Relaxed structures from a DFT study of cyclo[CH2CH2CH2CH2CH2] adsorbed on Ru(10-11)

They can include metastable forms and reference structures, such as a clean host or a free molecule. Learned potentials proposed many of the starting structures, and made any amorphous part.

A slab (C5H10Ru56), relaxed in rev-vdW-DF2 with the first 28 atoms held:
71
Lattice="9.7555 0 0 -4.8777 9.4871 0 0 0 25" pbc="T T F"
Ru 3.493 0 6
Ru 8.371 1.355 6
Ru 3.493 2.711 6
Ru -1.385 4.066 6
Ru 3.493 5.421 6
Ru -1.385 6.777 6
Ru 3.493 8.132 6
Ru 0.866 0 6.343
Ru 5.743 1.355 6.343
Ru 0.866 2.711 6.343
Ru 5.744 4.066 6.343
Ru 0.866 5.421 6.343
Ru 5.744 6.777 6.343
Ru 0.866 8.132 6.343
Ru 7.241 0 8.058
Ru 2.363 1.355 8.058
Ru 7.241 2.711 8.058
Ru 2.363 4.066 8.058
Ru -2.515 5.421 8.058
Ru 2.363 6.777 8.058
Ru -2.515 8.132 8.058
Ru 4.614 0 8.401
Ru -0.264 1.355 8.401
Ru 4.614 2.711 8.401
Ru -0.264 4.066 8.401
Ru 4.614 5.421 8.401
Ru -0.264 6.777 8.401
Ru 4.614 8.132 8.401
Ru 1.226 0.008 10.154
Ru 6.103 1.364 10.152
Ru 1.225 2.72 10.152
Ru 6.104 4.075 10.154
Ru 1.226 5.432 10.154
Ru 6.104 6.785 10.155
Ru 1.226 8.14 10.154
Ru 8.354 0.005 10.489
Ru 3.478 1.363 10.487
Ru 8.355 2.714 10.487
Ru 3.476 4.072 10.489
Ru -1.396 5.426 10.487
Ru 3.475 6.782 10.493
Ru -1.396 8.139 10.487
Ru 5.009 0.011 12.147
Ru 0.136 1.36 12.148
Ru 5.013 2.719 12.148
Ru 0.131 4.069 12.146
Ru 5.022 5.428 12.146
Ru 0.13 6.784 12.147
Ru 5.022 8.138 12.146
Ru 2.349 0.007 12.432
Ru 7.221 1.372 12.428
Ru 2.343 2.71 12.428
Ru 7.227 4.073 12.432
Ru 2.351 5.421 12.442
Ru -2.525 6.784 12.432
Ru 2.35 8.147 12.442
H 2.542 5.432 14.527
H 2.54 8.145 14.529
H 4.846 5.586 15.083
H 4.843 7.965 15.062
C 2.719 5.59 15.631
C 2.723 7.981 15.631
H 0.863 6.788 15.665
C 4.184 7.559 15.848
C 4.181 6.006 15.857
H 2.442 4.633 16.095
C 1.882 6.786 16.081
H 2.451 8.936 16.101
H 4.537 5.62 16.825
H 4.555 7.955 16.806
H 1.797 6.786 17.182

A slab (C5H10Ru56), relaxed in rev-vdW-DF2 with the first 28 atoms held:
71
Lattice="9.7555 0 0 -4.8777 9.4871 0 0 0 25" pbc="T T F"
Ru 3.493 0 6
Ru 8.371 1.355 6
Ru 3.493 2.711 6
Ru -1.385 4.066 6
Ru 3.493 5.421 6
Ru -1.385 6.777 6
Ru 3.493 8.132 6
Ru 0.866 0 6.343
Ru 5.743 1.355 6.343
Ru 0.866 2.711 6.343
Ru 5.744 4.066 6.343
Ru 0.866 5.421 6.343
Ru 5.744 6.777 6.343
Ru 0.866 8.132 6.343
Ru 7.241 0 8.058
Ru 2.363 1.355 8.058
Ru 7.241 2.711 8.058
Ru 2.363 4.066 8.058
Ru -2.515 5.421 8.058
Ru 2.363 6.777 8.058
Ru -2.515 8.132 8.058
Ru 4.614 0 8.401
Ru -0.264 1.355 8.401
Ru 4.614 2.711 8.401
Ru -0.264 4.066 8.401
Ru 4.614 5.421 8.401
Ru -0.264 6.777 8.401
Ru 4.614 8.132 8.401
Ru 1.226 0.008 10.154
Ru 6.102 1.363 10.152
Ru 1.225 2.72 10.152
Ru 6.104 4.075 10.154
Ru 1.226 5.432 10.154
Ru 6.104 6.785 10.155
Ru 1.226 8.139 10.154
Ru 8.353 0.005 10.489
Ru 3.477 1.363 10.487
Ru 8.355 2.714 10.487
Ru 3.476 4.072 10.489
Ru -1.396 5.426 10.487
Ru 3.474 6.782 10.492
Ru -1.396 8.139 10.487
Ru 5.009 0.011 12.147
Ru 0.135 1.36 12.148
Ru 5.013 2.72 12.148
Ru 0.131 4.069 12.146
Ru 5.021 5.428 12.146
Ru 0.13 6.784 12.148
Ru 5.021 8.137 12.145
Ru 2.348 0.007 12.432
Ru 7.221 1.371 12.428
Ru 2.343 2.71 12.428
Ru 7.226 4.073 12.432
Ru 2.35 5.421 12.442
Ru -2.525 6.784 12.433
Ru 2.35 8.147 12.442
H 2.522 5.426 14.534
H 2.527 8.138 14.536
H 4.817 5.582 15.122
H 4.821 7.963 15.115
C 2.683 5.584 15.641
H 0.827 6.785 15.644
C 2.689 7.976 15.642
C 4.142 6 15.889
C 4.146 7.552 15.886
H 2.398 4.628 16.103
C 1.839 6.782 16.077
H 2.41 8.932 16.107
H 4.485 5.608 16.859
H 4.496 7.945 16.853
H 1.735 6.781 17.177

A slab (C5H10Ru56), relaxed in rev-vdW-DF2 with the first 28 atoms held:
71
Lattice="9.7555 0 0 -4.8777 9.4871 0 0 0 25" pbc="T T F"
Ru 3.493 0 6
Ru 8.371 1.355 6
Ru 3.493 2.711 6
Ru -1.385 4.066 6
Ru 3.493 5.421 6
Ru -1.385 6.777 6
Ru 3.493 8.132 6
Ru 0.866 0 6.343
Ru 5.743 1.355 6.343
Ru 0.866 2.711 6.343
Ru 5.744 4.066 6.343
Ru 0.866 5.421 6.343
Ru 5.744 6.777 6.343
Ru 0.866 8.132 6.343
Ru 7.241 0 8.058
Ru 2.363 1.355 8.058
Ru 7.241 2.711 8.058
Ru 2.363 4.066 8.058
Ru -2.515 5.421 8.058
Ru 2.363 6.777 8.058
Ru -2.515 8.132 8.058
Ru 4.614 0 8.401
Ru -0.264 1.355 8.401
Ru 4.614 2.711 8.401
Ru -0.264 4.066 8.401
Ru 4.614 5.421 8.401
Ru -0.264 6.777 8.401
Ru 4.614 8.132 8.401
Ru 1.226 0.01 10.153
Ru 6.101 1.364 10.159
Ru 1.225 2.719 10.152
Ru 6.102 4.074 10.156
Ru 1.225 5.429 10.153
Ru 6.103 6.787 10.153
Ru 1.224 8.142 10.156
Ru 8.355 0.005 10.484
Ru 3.477 1.361 10.496
Ru 8.355 2.717 10.484
Ru 3.476 4.069 10.491
Ru -1.402 5.429 10.485
Ru 3.476 6.78 10.485
Ru -1.402 8.14 10.491
Ru 0.128 1.363 12.143
Ru 0.13 4.076 12.146
Ru 5.011 5.43 12.145
Ru 0.134 6.781 12.145
Ru 5.008 8.136 12.145
Ru 5.02 0.004 12.158
Ru 5.02 2.72 12.158
Ru 2.34 0.003 12.434
Ru 7.239 1.363 12.43
Ru 2.34 2.723 12.434
Ru 7.231 4.077 12.43
Ru 2.343 5.434 12.429
Ru -2.535 6.78 12.429
Ru 2.354 8.135 12.431
H 4.855 0.015 14.566
H 4.844 2.723 14.553
H 2.479 0.174 14.659
H 2.465 2.558 14.659
C 4.478 0.175 15.605
C 3.001 0.596 15.557
C 2.995 2.142 15.555
C 4.47 2.572 15.595
H 6.288 1.382 15.975
H 4.635 3.526 16.117
H -0.23 8.716 16.139
C 5.21 1.379 16.205
H 2.436 0.195 16.413
H 2.433 2.541 16.413
H 5.104 1.384 17.304

A slab (C5H10Ru56), relaxed in rev-vdW-DF2 with the first 28 atoms held:
71
Lattice="9.7555 0 0 -4.8777 9.4871 0 0 0 25" pbc="T T F"
Ru 3.493 0 6
Ru 8.371 1.355 6
Ru 3.493 2.711 6
Ru -1.385 4.066 6
Ru 3.493 5.421 6
Ru -1.385 6.777 6
Ru 3.493 8.132 6
Ru 0.866 0 6.343
Ru 5.743 1.355 6.343
Ru 0.866 2.711 6.343
Ru 5.744 4.066 6.343
Ru 0.866 5.421 6.343
Ru 5.744 6.777 6.343
Ru 0.866 8.132 6.343
Ru 7.241 0 8.058
Ru 2.363 1.355 8.058
Ru 7.241 2.711 8.058
Ru 2.363 4.066 8.058
Ru -2.515 5.421 8.058
Ru 2.363 6.777 8.058
Ru -2.515 8.132 8.058
Ru 4.614 0 8.401
Ru -0.264 1.355 8.401
Ru 4.614 2.711 8.401
Ru -0.264 4.066 8.401
Ru 4.614 5.421 8.401
Ru -0.264 6.777 8.401
Ru 4.614 8.132 8.401
Ru 1.227 0.009 10.155
Ru 6.105 1.363 10.155
Ru 1.226 2.719 10.154
Ru 6.102 4.075 10.152
Ru 1.224 5.43 10.153
Ru 6.104 6.786 10.153
Ru 1.228 8.142 10.155
Ru 8.353 0.006 10.489
Ru 3.482 1.362 10.487
Ru 8.353 2.716 10.489
Ru 3.477 4.074 10.487
Ru -1.4 5.425 10.488
Ru 3.476 6.782 10.489
Ru -1.395 8.137 10.488
Ru 5.006 0.008 12.146
Ru 0.143 1.36 12.145
Ru 5.009 2.721 12.147
Ru 0.135 4.071 12.148
Ru 5.013 5.43 12.149
Ru 0.132 6.781 12.147
Ru 5.021 8.14 12.144
Ru 2.349 0.007 12.433
Ru 7.231 1.372 12.442
Ru 2.347 2.718 12.432
Ru 7.221 4.082 12.428
Ru 2.343 5.42 12.428
Ru -2.53 6.784 12.432
Ru 2.354 8.132 12.443
H 7.395 1.344 14.532
H 2.615 8.124 14.523
H 5.153 1.034 15.23
H 0.363 8.137 15.343
H 9.211 0.059 15.51
C 7.304 1.167 15.645
C 2.535 8.267 15.641
C 8.234 0.012 16.015
C 5.883 0.679 15.977
C 1.089 8.615 16.02
H 7.569 2.133 16.097
H 2.902 7.322 16.066
H 5.562 1.081 16.95
H 0.874 8.245 17.035
H 8.416 0.017 17.105

A slab (C5H10Ru56), relaxed in rev-vdW-DF2 with the first 28 atoms held:
71
Lattice="9.7555 0 0 -4.8777 9.4871 0 0 0 25" pbc="T T F"
Ru 3.493 0 6
Ru 8.371 1.355 6
Ru 3.493 2.711 6
Ru -1.385 4.066 6
Ru 3.493 5.421 6
Ru -1.385 6.777 6
Ru 3.493 8.132 6
Ru 0.866 0 6.343
Ru 5.743 1.355 6.343
Ru 0.866 2.711 6.343
Ru 5.744 4.066 6.343
Ru 0.866 5.421 6.343
Ru 5.744 6.777 6.343
Ru 0.866 8.132 6.343
Ru 7.241 0 8.058
Ru 2.363 1.355 8.058
Ru 7.241 2.711 8.058
Ru 2.363 4.066 8.058
Ru -2.515 5.421 8.058
Ru 2.363 6.777 8.058
Ru -2.515 8.132 8.058
Ru 4.614 0 8.401
Ru -0.264 1.355 8.401
Ru 4.614 2.711 8.401
Ru -0.264 4.066 8.401
Ru 4.614 5.421 8.401
Ru -0.264 6.777 8.401
Ru 4.614 8.132 8.401
Ru 1.225 0.009 10.153
Ru 6.102 1.364 10.154
Ru 1.226 2.719 10.153
Ru 6.103 4.076 10.159
Ru 1.224 5.43 10.153
Ru 6.102 6.784 10.159
Ru 1.226 8.14 10.153
Ru 8.354 0.006 10.485
Ru 3.475 1.36 10.485
Ru 8.352 2.716 10.489
Ru 3.48 4.073 10.487
Ru -1.404 5.426 10.491
Ru 3.479 6.781 10.488
Ru -1.405 8.136 10.489
Ru 5.011 0.004 12.147
Ru 0.132 1.364 12.148
Ru 5.011 2.709 12.143
Ru 0.138 4.072 12.145
Ru 0.139 6.784 12.146
Ru 5.01 8.145 12.145
Ru 5.009 5.429 12.155
Ru 2.342 0.016 12.43
Ru 7.221 1.353 12.43
Ru 2.346 2.717 12.43
Ru 7.239 4.061 12.44
Ru 2.337 5.428 12.425
Ru -2.517 6.794 12.441
Ru 2.345 8.14 12.431
H 4.622 5.362 14.423
H 7.361 4.243 14.582
H -2.43 6.556 14.609
H 5.35 3.229 15.389
H 5.288 7.493 15.441
C 4.759 5.351 15.538
C 7.061 4.612 15.602
C -2.716 6.156 15.621
C 5.627 4.153 15.922
H 3.744 5.331 15.963
C 5.592 6.565 15.951
H -1.939 4.18 16.273
H -1.974 6.592 16.304
H 5.527 3.955 17.002
H 5.486 6.733 17.036
